Relaxed structures: SnSb2Te4 on GaSe

In the stack, the two sheets are strained by up to about 3% to share a cell.

The stack (Ga8Sb6Se8Sn3Te12), relaxed in r2SCAN+rVV10:
37
Lattice="7.4932 0 0 -3.7466 6.4893 0 0 0 33.3763" pbc="T T F"
Se 0 2.162 6.991
Se 3.746 2.162 6.997
Se -1.874 5.408 6.992
Se 1.876 5.409 6.992
Ga 0.001 0.001 8.159
Ga -1.872 3.246 8.157
Ga 1.87 3.246 8.157
Ga 0 6.486 8.157
Ga 0.002 0.001 10.594
Ga -1.867 3.248 10.589
Ga 1.865 3.25 10.588
Ga 0 6.48 10.588
Se 3.741 2.16 11.727
Se -0.001 2.165 11.769
Se -1.872 5.405 11.769
Se 1.878 5.411 11.766
Te 0.308 0.167 15.311
Te 4.067 2.339 15.345
Te 0.304 4.495 15.31
Sb 5.308 0.168 16.978
Sb 1.554 2.334 16.979
Sb -2.185 4.497 16.976
Te 2.808 0.172 18.956
Te -0.938 2.331 18.952
Te 2.807 4.496 18.954
Sn 0.309 0.17 20.849
Sn 4.054 2.332 20.847
Sn 0.31 4.496 20.851
Te 5.306 0.17 22.745
Te 1.559 2.333 22.744
Te -2.187 4.497 22.745
Sb 2.808 0.17 24.725
Sb -0.94 2.333 24.726
Sb 2.808 4.496 24.725
Te 0.31 0.17 26.378
Te 4.057 2.334 26.379
Te 0.31 4.497 26.379
